Relaxed structures from a DFT study of interstitial Cu at the single Shockley stacking fault (4,2) on (0001) in SiC (P63mc)

They can include metastable forms and reference structures, such as a clean host or a free molecule. Learned potentials proposed many of the starting structures, and made any amorphous part.

A guest at one site (C144CuSi144, charge +1), relaxed in r2SCAN:
289
Lattice="9.2357 -5.3322 0 0 10.6644 0 -1.5393 -0.8887 30.214" pbc="T T T"
Si 7.697 -2.67 0.006
Si 3.079 -0.004 0.006
Si 6.158 -0.004 0.006
Si 1.54 2.662 0.006
Si 4.618 2.662 0.006
Si 7.697 2.662 0.007
Si 0 5.328 0.006
Si 3.079 5.328 0.006
Si 6.157 5.328 0.006
Si 1.54 7.995 0.006
Si 4.618 7.995 0.007
Si 0 10.661 0.006
C 4.618 -2.67 1.896
C 7.697 -2.67 1.896
C 0 -0.004 1.896
C 3.079 -0.004 1.896
C 6.158 -0.004 1.896
C 1.54 2.662 1.895
C 4.618 2.662 1.895
C 7.697 2.662 1.896
C 0 5.328 1.895
C 3.079 5.328 1.896
C 6.157 5.328 1.896
C 1.54 7.995 1.896
Si 6.158 -3.559 2.52
Si 1.54 -0.892 2.52
Si 4.618 -0.892 2.52
Si 7.697 -0.892 2.52
Si 0 1.774 2.52
Si 3.079 1.774 2.52
Si 6.157 1.774 2.52
Si 1.54 4.44 2.52
Si 4.618 4.44 2.52
Si 7.697 4.44 2.52
Si 0 7.106 2.52
Si 3.079 7.106 2.52
C 6.157 -3.559 4.406
C 1.54 -0.892 4.406
C 4.618 -0.892 4.406
C 7.697 -0.892 4.406
C 0 1.774 4.406
C 3.079 1.774 4.406
C 6.157 1.774 4.406
C 1.54 4.44 4.406
C 4.618 4.44 4.406
C 7.697 4.44 4.406
C 0 7.106 4.406
C 3.079 7.106 4.406
Si 7.697 -4.447 5.03
Si 3.079 -1.781 5.03
Si 6.157 -1.781 5.03
Si 1.54 0.885 5.03
Si 4.618 0.885 5.03
Si 7.697 0.885 5.03
Si 0 3.551 5.03
Si 3.079 3.551 5.03
Si 6.157 3.551 5.03
Si 1.54 6.217 5.03
Si 4.618 6.217 5.03
Si 0 8.883 5.03
C 7.697 -4.447 6.918
C 3.079 -1.781 6.918
C 6.158 -1.781 6.918
C 1.54 0.885 6.918
C 4.618 0.885 6.918
C 7.697 0.885 6.918
C 0 3.551 6.918
C 3.079 3.551 6.918
C 6.157 3.551 6.918
C 1.54 6.217 6.918
C 4.618 6.217 6.918
C 0 8.883 6.918
Si 4.618 -2.67 7.544
Si 7.697 -2.67 7.544
Si 0 -0.003 7.544
Si 3.079 -0.004 7.545
Si 6.158 -0.004 7.544
Si 1.54 2.662 7.544
Si 4.618 2.662 7.544
Si 7.697 2.663 7.544
Si 0 5.329 7.545
Si 3.079 5.329 7.544
Si 6.157 5.328 7.545
Si 1.54 7.995 7.544
C 4.619 -2.67 9.44
C 7.697 -2.67 9.439
C 0 -0.003 9.439
C 3.079 -0.004 9.44
C 6.158 -0.004 9.44
C 1.539 2.662 9.439
C 4.618 2.662 9.44
C 7.697 2.663 9.44
C 0 5.329 9.44
C 3.079 5.329 9.44
C 6.157 5.328 9.44
C 1.54 7.995 9.44
Si 7.697 -4.447 10.057
Si 3.08 -1.781 10.058
Si 6.158 -1.781 10.057
Si 1.54 0.885 10.057
Si 4.619 0.885 10.058
Si 7.697 0.886 10.058
Si 0 3.551 10.057
Si 3.078 3.551 10.057
Si 6.157 3.551 10.058
Si 1.54 6.218 10.058
Si 4.618 6.217 10.058
Si 0 8.884 10.057
C 7.697 -4.447 11.95
C 6.16 -1.782 11.948
C 1.54 0.885 11.95
C 0.001 3.552 11.95
C 3.077 3.55 11.948
C 0.001 8.886 11.948
C 3.081 -1.781 11.951
C 4.62 0.884 11.951
C 7.697 0.887 11.951
C 6.156 3.551 11.951
C 1.54 6.219 11.951
C 4.617 6.216 11.951
Si 6.157 -3.559 12.567
Si 1.541 -0.893 12.567
Si 4.622 -0.894 12.567
Si 7.697 -0.891 12.567
Si 0.001 1.774 12.567
Si 3.08 1.773 12.567
Si 6.158 1.774 12.572
Si 1.54 4.441 12.567
Si 4.615 4.438 12.567
Si 7.696 4.44 12.567
Si 0.001 7.11 12.567
Si 3.079 7.106 12.572
C 6.155 -3.562 14.462
C 1.544 -0.892 14.462
C 4.627 -0.897 14.461
C 7.699 -0.888 14.462
C 0.001 1.774 14.464
C 3.081 1.771 14.462
C 6.158 1.774 14.468
C 1.538 4.444 14.462
C 4.61 4.435 14.461
C 7.693 4.44 14.462
C 0.001 7.116 14.461
C 3.079 7.106 14.468
Si 4.619 -2.672 15.087
Si 7.694 -2.668 15.071
Si 0.001 -0.007 15.071
Si 3.091 -0.01 15.068
Si 6.161 -0.003 15.087
Si 1.543 2.665 15.071
Si 4.618 2.66 15.087
Si 7.695 2.665 15.087
Si 0.001 5.343 15.068
Si 3.076 5.329 15.087
Si 6.146 5.322 15.068
Si 1.542 7.997 15.087
C 4.621 -2.675 16.984
C 7.686 -2.663 16.969
C 0.001 -0.016 16.969
C 3.118 -0.026 16.96
C 6.164 -0.003 16.984
C 1.551 2.669 16.969
C 4.616 2.657 16.984
C 7.693 2.668 16.984
C 3.073 5.329 16.984
C 6.119 5.307 16.96
C 0.001 5.374 16.96
C 1.544 8.001 16.984
Si 7.628 -4.486 17.551
Si 3.087 -1.792 17.617
Si 6.152 -1.777 17.612
Si 1.609 0.846 17.551
Si 4.632 0.884 17.617
Si 7.691 0.898 17.617
Si 6.15 3.54 17.617
Si 0.001 3.631 17.551
Si 3.085 3.555 17.612
Si 1.546 6.23 17.616
Si 4.604 6.216 17.617
Si 0.001 8.877 17.612
Cu 0 1.774 18.916
C 7.633 -4.484 19.538
C 3.082 -1.786 19.514
C 6.13 -1.765 19.513
C 1.604 0.848 19.538
C 4.624 0.886 19.514
C 7.694 0.89 19.514
C 6.155 3.546 19.514
C 0.001 3.626 19.538
C 3.106 3.567 19.513
C 1.543 6.222 19.514
C 4.613 6.218 19.514
C 0.001 8.852 19.513
Si 4.607 -2.675 20.149
Si 6.157 0.009 20.149
Si 4.63 2.657 20.149
Si 7.687 2.656 20.149
Si 3.08 5.341 20.149
Si 1.55 7.988 20.149
Si 7.607 -2.618 20.216
Si 0.001 -0.107 20.216
Si 3.112 -0.022 20.159
Si 1.63 2.715 20.216
Si 6.125 5.31 20.159
Si 0.001 5.367 20.159
C 4.618 -2.671 22.034
C 3.085 -0.007 22.04
C 6.159 -0.002 22.034
C 4.619 2.661 22.034
C 7.695 2.663 22.034
C 0.001 5.336 22.04
C 3.078 5.33 22.034
C 6.151 5.325 22.04
C 1.542 7.996 22.034
C 7.689 -2.665 22.062
C 0.001 -0.012 22.062
C 1.547 2.667 22.062
Si 6.146 -3.565 22.686
Si 1.552 -0.899 22.686
Si 4.624 -0.895 22.678
Si 7.697 -0.878 22.686
Si 0.001 1.774 22.68
Si 3.091 1.767 22.686
Si 6.158 1.774 22.676
Si 4.613 4.437 22.678
Si 7.685 4.433 22.686
Si 1.54 4.454 22.686
Si 0.001 7.112 22.678
Si 3.079 7.106 22.676
C 6.155 -3.56 24.567
C 1.543 -0.893 24.567
C 4.621 -0.894 24.564
C 7.698 -0.889 24.567
C 0.001 1.774 24.562
C 3.081 1.772 24.567
C 6.158 1.774 24.562
C 1.539 4.443 24.567
C 4.616 4.439 24.564
C 7.694 4.439 24.567
C 0.001 7.109 24.564
C 3.079 7.106 24.562
Si 4.617 -2.67 25.196
Si 7.696 -2.669 25.195
Si 0 -0.005 25.195
Si 3.082 -0.005 25.198
Si 6.157 -0.002 25.196
Si 1.541 2.663 25.195
Si 4.619 2.662 25.196
Si 7.696 2.662 25.196
Si 0 5.332 25.198
Si 3.079 5.33 25.196
Si 6.155 5.327 25.198
Si 1.541 7.994 25.196
C 4.618 -2.67 27.076
C 7.697 -2.67 27.074
C 0 -0.004 27.074
C 3.08 -0.004 27.077
C 6.157 -0.003 27.076
C 1.54 2.662 27.074
C 4.619 2.662 27.076
C 7.697 2.662 27.076
C 0 5.33 27.077
C 3.079 5.329 27.076
C 6.157 5.328 27.077
C 1.54 7.994 27.076
Si 7.697 -4.447 27.705
Si 3.079 -1.781 27.707
Si 6.157 -1.781 27.705
Si 1.54 0.885 27.705
Si 4.619 0.885 27.707
Si 7.697 0.885 27.707
Si 0 3.551 27.705
Si 3.079 3.551 27.705
Si 6.157 3.551 27.707
Si 1.54 6.217 27.707
Si 4.618 6.217 27.707
Si 0 8.883 27.705
C 7.697 -4.447 29.587
C 3.079 -1.781 29.588
C 6.158 -1.781 29.587
C 1.54 0.885 29.587
C 4.618 0.885 29.588
C 7.697 0.885 29.588
C 0 3.551 29.587
C 3.079 3.551 29.587
C 6.158 3.551 29.588
C 1.54 6.217 29.588
C 4.618 6.217 29.588
C 0 8.883 29.587

A guest at one site (C144CuSi144, charge +1), relaxed in r2SCAN:
289
Lattice="9.2357 -5.3322 0 0 10.6644 0 -1.5393 -0.8887 30.214" pbc="T T T"
Si 4.619 -2.667 0.006
Si 7.697 -2.667 0.006
Si 0.001 -0.001 0.006
Si 3.08 -0.001 0.006
Si 6.158 -0.001 0.006
Si 1.54 2.665 0.006
Si 4.619 2.665 0.006
Si 7.697 2.665 0.006
Si 0.001 5.331 0.006
Si 3.08 5.331 0.006
Si 6.158 5.331 0.006
Si 1.54 7.998 0.006
C 4.619 -2.667 1.897
C 7.697 -2.667 1.897
C 0.001 -0.001 1.897
C 3.08 -0.001 1.897
C 6.158 -0.001 1.897
C 1.54 2.665 1.897
C 4.619 2.665 1.897
C 7.697 2.665 1.897
C 0.001 5.331 1.897
C 3.08 5.331 1.897
C 6.158 5.331 1.897
C 1.54 7.998 1.897
Si 6.158 -3.555 2.519
Si 1.54 -0.889 2.519
Si 4.619 -0.889 2.519
Si 7.697 -0.889 2.519
Si 0.001 1.777 2.519
Si 3.08 1.777 2.519
Si 6.158 1.777 2.519
Si 1.54 4.443 2.519
Si 4.619 4.443 2.519
Si 7.697 4.443 2.519
Si 0.001 7.109 2.519
Si 3.08 7.109 2.519
C 6.158 -3.556 4.406
C 1.54 -0.889 4.407
C 4.619 -0.889 4.407
C 7.697 -0.889 4.407
C 0.001 1.777 4.407
C 3.08 1.777 4.407
C 6.158 1.777 4.407
C 1.54 4.443 4.407
C 4.619 4.443 4.407
C 7.697 4.443 4.407
C 0.001 7.109 4.406
C 3.08 7.109 4.407
Si 7.697 -4.444 5.028
Si 3.08 -1.778 5.028
Si 6.158 -1.778 5.028
Si 1.54 0.888 5.028
Si 4.619 0.888 5.028
Si 7.698 0.888 5.028
Si 0.001 3.554 5.028
Si 3.08 3.554 5.028
Si 6.158 3.554 5.028
Si 1.54 6.22 5.028
Si 4.619 6.22 5.028
Si 0.001 8.886 5.028
C 7.697 -4.444 6.918
C 3.08 -1.778 6.918
C 6.158 -1.779 6.918
C 1.54 0.888 6.919
C 4.619 0.888 6.919
C 7.698 0.888 6.918
C 0.001 3.554 6.918
C 3.08 3.555 6.919
C 6.158 3.554 6.918
C 1.54 6.221 6.918
C 4.619 6.221 6.918
C 0.001 8.886 6.918
Si 4.619 -2.666 7.543
Si 7.698 -2.667 7.543
Si 0 -0.001 7.542
Si 3.08 -0.001 7.542
Si 6.159 -0.001 7.542
Si 1.54 2.666 7.542
Si 4.619 2.666 7.542
Si 7.697 2.665 7.543
Si 0.002 5.331 7.543
Si 3.08 5.333 7.542
Si 6.158 5.331 7.543
Si 1.54 7.998 7.543
C 4.619 -2.665 9.441
C 7.698 -2.668 9.441
C -0.002 -0.002 9.439
C 3.08 -0.001 9.44
C 6.161 -0.002 9.439
C 1.54 2.666 9.44
C 4.619 2.666 9.44
C 7.696 2.664 9.441
C 0.003 5.331 9.441
C 3.08 5.335 9.439
C 6.156 5.331 9.441
C 1.54 7.999 9.441
Si 7.695 -4.446 10.056
Si 3.08 -1.778 10.057
Si 6.161 -1.779 10.056
Si 1.537 0.886 10.051
Si 4.622 0.886 10.051
Si 7.7 0.886 10.056
Si 0.001 3.554 10.057
Si 3.08 3.558 10.051
Si 6.158 3.554 10.057
Si 1.541 6.223 10.056
Si 4.618 6.223 10.056
Si -0.002 8.885 10.056
C 1.535 0.885 11.944
C 4.624 0.885 11.944
C 3.08 3.56 11.944
C 7.693 -4.447 11.951
C 3.08 -1.777 11.954
C 6.163 -1.78 11.951
C 7.702 0.885 11.951
C 0.002 3.554 11.954
C 6.157 3.554 11.954
C 1.541 6.226 11.951
C 4.618 6.226 11.951
C -0.004 8.884 11.951
Si 3.079 1.777 12.533
Si 6.158 -3.556 12.575
Si 1.533 -0.894 12.561
Si 4.626 -0.894 12.561
Si 7.699 -0.89 12.576
Si -0.007 1.773 12.561
Si 6.166 1.773 12.561
Si 7.696 4.442 12.576
Si 1.54 4.451 12.561
Si 4.619 4.451 12.561
Si 0.001 7.109 12.575
Si 3.079 7.11 12.576
C 3.08 1.777 14.389
C 6.158 -3.556 14.472
C 1.52 -0.909 14.46
C 4.639 -0.909 14.46
C 7.697 -0.889 14.475
C -0.026 1.769 14.46
C 6.185 1.769 14.46
C 7.697 4.443 14.475
C 1.534 4.47 14.46
C 4.625 4.47 14.46
C 0.001 7.109 14.472
C 3.08 7.109 14.475
Si 3.08 -0.098 15.029
Si 1.456 2.714 15.028
Si 4.703 2.714 15.028
Si 4.623 -2.681 15.104
Si 7.682 -2.664 15.104
Si -0.004 -0.004 15.101
Si 6.163 -0.004 15.101
Si 7.712 2.669 15.104
Si -0.009 5.343 15.104
Si 3.079 5.337 15.101
Si 6.168 5.343 15.104
Si 1.536 7.983 15.104
Cu 3.079 1.777 16.353
C 4.623 -2.671 16.995
C 7.692 -2.668 16.995
C 3.08 -0.073 17.025
C -0.022 -0.014 16.993
C 6.181 -0.014 16.993
C 1.477 2.702 17.025
C 4.682 2.702 17.025
C 7.703 2.664 16.995
C -0.001 5.337 16.995
C 6.16 5.337 16.995
C 3.08 5.358 16.993
C 1.536 7.993 16.995
Si 7.687 -4.44 17.637
Si 3.079 -1.814 17.646
Si 6.159 -1.789 17.637
Si 7.708 0.893 17.637
Si -0.03 3.572 17.646
Si 6.189 3.572 17.646
Si 1.531 6.227 17.637
Si 4.628 6.227 17.637
Si 0 8.875 17.637
Si 1.458 0.841 17.705
Si 4.701 0.841 17.705
Si 3.08 3.649 17.705
C 7.698 -4.443 19.528
C 3.08 -1.787 19.531
C 6.157 -1.778 19.528
C 7.697 0.889 19.528
C -0.007 3.558 19.531
C 6.166 3.558 19.531
C 1.539 6.219 19.528
C 4.62 6.219 19.528
C 0.002 8.886 19.528
C 1.534 0.885 19.557
C 4.625 0.885 19.557
C 3.08 3.561 19.557
Si 4.62 -2.669 20.164
Si 7.695 -2.667 20.164
Si -0.011 -0.007 20.176
Si 3.08 -0.013 20.17
Si 6.17 -0.007 20.176
Si 1.53 2.671 20.17
Si 4.629 2.671 20.17
Si 7.7 2.665 20.164
Si 0 5.334 20.164
Si 3.08 5.345 20.176
Si 6.159 5.334 20.164
Si 1.539 7.995 20.164
C 4.62 -2.667 22.043
C 7.697 -2.667 22.043
C -0.002 -0.003 22.049
C 3.08 -0.003 22.045
C 6.161 -0.003 22.049
C 1.538 2.667 22.045
C 4.621 2.667 22.045
C 7.698 2.665 22.043
C 0.001 5.332 22.043
C 3.08 5.335 22.049
C 6.158 5.332 22.043
C 1.539 7.997 22.043
Si 6.158 -3.555 22.682
Si 1.539 -0.891 22.683
Si 4.62 -0.891 22.683
Si 7.7 -0.891 22.684
Si -0.001 1.776 22.683
Si 3.08 1.777 22.68
Si 6.16 1.776 22.683
Si 1.539 4.445 22.683
Si 4.62 4.445 22.683
Si 7.695 4.441 22.684
Si 0.001 7.109 22.682
Si 3.08 7.112 22.684
C 6.158 -3.555 24.568
C 1.54 -0.89 24.568
C 4.619 -0.89 24.568
C 7.698 -0.89 24.569
C 0.001 1.776 24.568
C 3.08 1.777 24.566
C 6.158 1.776 24.568
C 1.54 4.443 24.568
C 4.619 4.443 24.568
C 7.696 4.442 24.569
C 0.001 7.109 24.568
C 3.08 7.11 24.569
Si 4.619 -2.667 25.197
Si 7.697 -2.667 25.197
Si 0 -0.001 25.196
Si 3.08 -0.001 25.195
Si 6.159 -0.001 25.196
Si 1.54 2.665 25.195
Si 4.619 2.665 25.195
Si 7.697 2.665 25.197
Si 0.001 5.332 25.197
Si 3.08 5.332 25.196
Si 6.158 5.332 25.197
Si 1.54 7.998 25.197
C 4.619 -2.667 27.078
C 7.697 -2.667 27.078
C 0.001 -0.001 27.078
C 3.08 -0.001 27.077
C 6.158 -0.001 27.078
C 1.54 2.665 27.077
C 4.619 2.665 27.077
C 7.697 2.665 27.078
C 0.001 5.332 27.078
C 3.08 5.332 27.078
C 6.158 5.332 27.078
C 1.54 7.998 27.078
Si 7.697 -4.444 27.706
Si 3.08 -1.778 27.706
Si 6.158 -1.778 27.706
Si 1.54 0.888 27.705
Si 4.619 0.888 27.705
Si 7.697 0.888 27.706
Si 0.001 3.554 27.706
Si 3.08 3.554 27.705
Si 6.158 3.554 27.706
Si 1.54 6.22 27.706
Si 4.619 6.22 27.706
Si 0.001 8.886 27.706
C 7.697 -4.444 29.589
C 3.08 -1.778 29.589
C 6.158 -1.778 29.589
C 1.54 0.888 29.589
C 4.619 0.888 29.589
C 7.697 0.888 29.589
C 0.001 3.554 29.589
C 3.08 3.554 29.589
C 6.158 3.554 29.589
C 1.54 6.22 29.589
C 4.619 6.22 29.589
C 0.001 8.886 29.589

A guest at one site (C144CuSi144, charge +1), relaxed in r2SCAN:
289
Lattice="9.2357 -5.3322 0 0 10.6644 0 -1.5393 -0.8887 30.214" pbc="T T T"
Si 7.666 -2.648 0.023
Si 6.168 0.005 0.014
Si 9.227 0.007 0.014
Si 4.649 2.685 0.023
Si 7.695 2.655 0.014
Si 3.088 5.34 0.014
Si 6.147 5.337 0.014
Si 1.54 7.963 0.023
Si 4.62 7.988 0.014
Si 3.161 -0.047 0.082
Si 1.54 2.761 0.082
Si 9.154 5.285 0.082
C 4.617 -2.666 1.905
C 7.689 -2.661 1.909
C -0.006 -0.003 1.935
C 3.085 -0.003 1.935
C 6.157 0.002 1.905
C 1.54 2.674 1.935
C 4.626 2.671 1.909
C 7.698 2.666 1.905
C 0 5.332 1.905
C 3.08 5.332 1.905
C 6.158 5.334 1.905
C 1.54 7.99 1.909
Si 6.155 -3.554 2.542
Si 1.54 -0.9 2.547
Si 7.696 -0.886 2.542
Si -0.01 1.784 2.547
Si 3.089 1.784 2.547
Si 6.16 1.778 2.542
Si 4.619 4.447 2.542
Si -0.001 7.108 2.542
Si 3.081 7.108 2.542
Si 4.63 -0.895 2.554
Si 7.685 4.437 2.554
Si 1.54 4.458 2.554
C 6.157 -3.555 4.422
C 1.54 -0.89 4.423
C 4.622 -0.89 4.428
C 7.697 -0.887 4.422
C -0.002 1.779 4.423
C 3.081 1.779 4.423
C 6.158 1.777 4.422
C 1.54 4.448 4.428
C 4.618 4.445 4.422
C 7.693 4.442 4.428
C 0 7.11 4.422
C 3.08 7.11 4.422
Si 7.695 -4.443 5.056
Si 3.08 -1.778 5.056
Si 6.16 -1.778 5.057
Si 1.54 0.889 5.053
Si 4.62 0.889 5.056
Si 7.697 0.889 5.055
Si 0 3.557 5.056
Si 3.08 3.557 5.056
Si 6.155 3.554 5.057
Si 1.54 6.225 5.057
Si 4.618 6.221 5.055
Si -0.001 8.886 5.056
C 7.696 -4.443 6.935
C 3.079 -1.777 6.935
C 6.159 -1.777 6.936
C 1.54 0.889 6.933
C 4.619 0.889 6.935
C 7.697 0.889 6.935
C 0 3.556 6.935
C 3.079 3.556 6.935
C 6.156 3.555 6.936
C 1.54 6.223 6.936
C 4.618 6.221 6.935
C 0 8.887 6.935
Si 4.619 -2.666 7.57
Si 7.697 -2.666 7.57
Si 0 0.001 7.569
Si 3.079 0.001 7.569
Si 6.158 0 7.57
Si 1.54 2.667 7.569
Si 4.618 2.666 7.57
Si 7.696 2.666 7.57
Si 0 5.333 7.57
Si 3.079 5.333 7.57
Si 6.157 5.333 7.57
Si 1.54 7.999 7.57
C 4.618 -2.666 9.457
C 7.697 -2.666 9.458
C 0.001 0.001 9.457
C 3.079 0.001 9.457
C 6.158 0 9.457
C 1.54 2.667 9.457
C 4.618 2.667 9.457
C 7.697 2.667 9.457
C 0 5.333 9.457
C 3.079 5.333 9.457
C 6.157 5.333 9.457
C 1.54 7.999 9.458
Si 7.697 -4.443 10.083
Si 3.079 -1.777 10.083
Si 6.158 -1.777 10.083
Si 1.54 0.889 10.083
Si 4.618 0.889 10.083
Si 7.697 0.889 10.083
Si 0.001 3.555 10.083
Si 3.079 3.555 10.083
Si 6.157 3.555 10.083
Si 1.54 6.222 10.083
Si 4.618 6.221 10.083
Si 0 8.888 10.083
C 7.697 -4.443 11.967
C 3.079 -1.777 11.967
C 6.158 -1.777 11.967
C 1.54 0.889 11.967
C 4.618 0.889 11.967
C 7.697 0.889 11.967
C 0.001 3.555 11.967
C 3.079 3.555 11.967
C 6.158 3.555 11.967
C 1.54 6.221 11.967
C 4.618 6.221 11.967
C 0 8.888 11.967
Si 6.158 -3.554 12.593
Si 1.54 -0.888 12.593
Si 4.618 -0.888 12.593
Si 7.697 -0.888 12.593
Si 0 1.778 12.593
Si 3.079 1.778 12.593
Si 6.158 1.778 12.593
Si 1.54 4.444 12.593
Si 4.618 4.444 12.593
Si 7.697 4.444 12.593
Si 0 7.11 12.593
Si 3.079 7.11 12.593
C 6.158 -3.554 14.48
C 1.54 -0.888 14.48
C 4.618 -0.888 14.48
C 7.697 -0.888 14.48
C 0 1.778 14.48
C 3.079 1.778 14.48
C 6.158 1.778 14.48
C 1.54 4.444 14.48
C 4.618 4.444 14.48
C 7.697 4.444 14.48
C 0 7.11 14.48
C 3.079 7.11 14.48
Si 4.618 -2.666 15.103
Si 7.697 -2.666 15.103
Si 0 0.001 15.103
Si 3.079 0.001 15.103
Si 6.158 0.001 15.103
Si 1.54 2.667 15.103
Si 4.618 2.667 15.103
Si 7.697 2.667 15.103
Si 0 5.333 15.103
Si 3.079 5.333 15.103
Si 6.158 5.333 15.103
Si 1.54 7.999 15.103
C 4.618 -2.666 16.991
C 7.697 -2.666 16.991
C 0 0.001 16.991
C 3.079 0.001 16.991
C 6.158 0.001 16.991
C 1.54 2.667 16.991
C 4.618 2.667 16.991
C 7.697 2.667 16.991
C 0 5.333 16.991
C 3.079 5.333 16.991
C 6.158 5.333 16.991
C 1.54 7.999 16.991
Si 7.697 -4.443 17.618
Si 3.079 -1.777 17.617
Si 6.157 -1.777 17.617
Si 1.54 0.889 17.618
Si 4.618 0.889 17.617
Si 7.697 0.889 17.617
Si 0 3.555 17.617
Si 3.079 3.555 17.617
Si 6.158 3.555 17.617
Si 1.54 6.221 17.617
Si 4.618 6.222 17.617
Si 0 8.887 17.618
C 7.697 -4.443 19.513
C 3.079 -1.777 19.513
C 6.157 -1.777 19.512
C 1.54 0.889 19.513
C 4.619 0.889 19.512
C 7.697 0.889 19.512
C 0 3.555 19.513
C 3.079 3.556 19.512
C 6.158 3.555 19.513
C 1.54 6.221 19.512
C 4.618 6.222 19.512
C 0 8.887 19.513
Si 4.619 -2.666 20.13
Si 7.696 -2.665 20.13
Si 0 0.001 20.13
Si 3.08 0.001 20.13
Si 6.158 0.001 20.129
Si 1.54 2.667 20.13
Si 4.618 2.667 20.13
Si 7.697 2.666 20.13
Si 0 5.333 20.13
Si 3.079 5.333 20.129
Si 6.157 5.333 20.13
Si 1.54 7.998 20.13
C 4.619 -2.666 22.021
C 7.696 -2.664 22.022
C 0 0.001 22.023
C 3.081 0.001 22.022
C 6.158 0.001 22.021
C 1.541 2.668 22.022
C 4.618 2.666 22.021
C 7.696 2.665 22.022
C 0 5.334 22.021
C 3.079 5.333 22.021
C 6.155 5.333 22.022
C 1.541 7.997 22.022
Si 6.157 -3.554 22.646
Si 1.543 -0.89 22.64
Si 4.621 -0.89 22.645
Si 7.697 -0.885 22.645
Si 0 1.782 22.64
Si 3.079 1.778 22.646
Si 6.155 1.777 22.645
Si 1.54 4.447 22.645
Si 4.616 4.443 22.645
Si 7.694 4.442 22.64
Si 0 7.11 22.646
Si 3.081 7.109 22.645
C 6.158 -3.555 24.547
C 1.545 -0.891 24.539
C 4.623 -0.891 24.544
C 7.697 -0.882 24.544
C 0 1.784 24.539
C 3.078 1.778 24.547
C 6.152 1.775 24.544
C 1.539 4.45 24.544
C 4.614 4.441 24.544
C 7.691 4.441 24.539
C 0 7.111 24.547
C 3.084 7.108 24.544
Si 0 0.001 25.124
Si 4.62 -2.666 25.168
Si 7.696 -2.657 25.152
Si 3.087 -0.003 25.152
Si 6.158 0.001 25.167
Si 1.54 2.675 25.152
Si 4.617 2.666 25.168
Si 7.689 2.662 25.152
Si 0 5.334 25.168
Si 3.079 5.333 25.167
Si 6.15 5.329 25.152
Si 1.547 7.994 25.152
C 0 0.001 26.98
C 4.618 -2.666 27.065
C 7.69 -2.639 27.051
C 3.106 -0.007 27.051
C 6.158 0.001 27.063
C 7.677 2.648 27.051
C 1.546 2.694 27.051
C 4.618 2.667 27.065
C 0 5.333 27.065
C 3.079 5.333 27.063
C 6.131 5.325 27.051
C 1.56 7.98 27.051
Si 7.613 -4.394 27.62
Si 1.624 0.938 27.62
Si 0 8.79 27.62
Si 3.084 -1.78 27.692
Si 6.147 -1.766 27.695
Si 4.633 0.893 27.695
Si 7.692 0.875 27.695
Si 0 3.561 27.692
Si 3.089 3.567 27.695
Si 6.152 3.552 27.692
Si 1.544 6.207 27.695
Si 4.603 6.225 27.695
Cu 0 0.001 28.945
C 7.634 -4.406 29.616
C 3.102 -1.79 29.584
C 6.156 -1.771 29.586
C 1.603 0.926 29.616
C 4.624 0.888 29.586
C 7.693 0.885 29.586
C 6.134 3.542 29.584
C 0 3.582 29.584
C 3.081 3.561 29.586
C 1.544 6.217 29.586
C 4.613 6.22 29.586
C 0 8.815 29.616
